Relaxed surfaces of CoPd5Sb3 (Amm2)

Miller indices refer to the conventional cell with roughly a = 3.7 Å, b = 11.8 Å, c = 6.8 Å. A slab's termination, or an adsorbate's site, needn't be the most stable one. Unless it was free, the lattice is the bulk crystal's, which may come from another functional.

A (102) slab (5 Co, 25 Pd and 15 Sb atoms), relaxed in r2SCAN with the first 13 atoms held:
45
Lattice="7.8803 0 0 -1.33 7.7672 0 0 0 25.444" pbc="T T F"
Sb 5.879 0.616 10.766
Sb -0.385 5.899 10.766
Co 3.526 4.181 12.165
Sb 1.937 2.297 12.254
Pd 5.42 6.427 12.627
Pd 7.261 1.669 12.731
Pd 0.42 7.438 12.731
Pd 4.32 1.18 13.045
Pd 0.434 4.458 13.045
Sb 5.618 3.673 13.279
Sb 2.672 6.157 13.279
Co 1.648 1.954 14.678
Sb 0.06 0.071 14.767
Sb 5.78 6.854 6.968
Co 0.709 0.841 7.778
Pd 5.553 4.287 7.801
Pd 3.288 6.197 7.801
Sb 3.11 0.521 7.896
Pd 2.656 3.149 7.876
Sb -0.011 3.153 7.896
Pd 5.84 1.244 8.187
Pd 0.241 5.966 8.187
Co 5.499 6.521 9.494
Sb 3.863 4.58 9.773
Pd 3.605 1.825 10.2
Pd 1.19 3.861 10.2
Pd 0.751 0.891 10.291
Pd 6.204 3.371 10.512
Pd 2.276 6.684 10.512
Pd 3.552 4.212 15.035
Pd 6.362 5.223 15.269
Pd 4.074 7.152 15.269
Pd 6.629 2.242 15.537
Pd 1.091 6.912 15.537
Sb 3.836 1.55 15.785
Sb 0.881 4.043 15.785
Co 0.027 0.032 17.251
Pd 1.85 2.193 17.536
Pd 4.813 3.315 17.466
Pd 2.455 5.303 17.466
Sb 4.99 5.917 17.61
Pd 4.887 0.367 17.923
Pd -0.463 4.879 17.923
Sb 7.066 2.159 18.307
Sb 0.935 7.329 18.307

A (111) slab (4 Co, 20 Pd and 12 Sb atoms), relaxed in r2SCAN with the first 14 atoms held:
36
Lattice="6.8778 0 0 -3.2028 6.9708 0 0 0 26.7885" pbc="T T F"
Sb 3.234 2.679 11.053
Pd 2.823 5.426 11.541
Sb 0.093 5.166 11.714
Sb -0.141 1.129 12.079
Pd 4.156 0.631 12.408
Pd 5.248 3.38 12.895
Pd -1.761 6.355 13.233
Pd 1.932 2.382 13.556
Co 0.837 5.1 14.063
Sb 3.234 4.802 14.26
Pd 6.026 0.578 14.749
Sb 3.295 0.317 14.921
Sb -0.141 3.251 15.287
Pd 4.156 2.754 15.615
Pd -1.199 5.873 7.624
Sb 3.311 1.175 7.802
Sb -0.06 3.568 8.195
Co 0.999 1.44 8.517
Pd 2.63 3.666 8.637
Sb 3.457 6.311 8.81
Pd 0.953 5.946 9.315
Pd 5.312 1.632 9.635
Pd -1.839 4.438 10.057
Pd 1.953 0.29 10.579
Co 0.775 2.921 10.646
Pd -1.569 5.514 16.021
Pd 1.489 1.538 16.388
Pd 1.916 4.465 16.681
Co 4.019 0.019 17.237
Sb 3.228 6.822 17.514
Pd -0.811 2.52 17.819
Sb 3.524 2.153 18.305
Pd 4.196 4.626 18.485
Sb -0.12 5.129 18.575
Pd 1.7 0.34 18.902
Pd 1.424 3.192 19.204
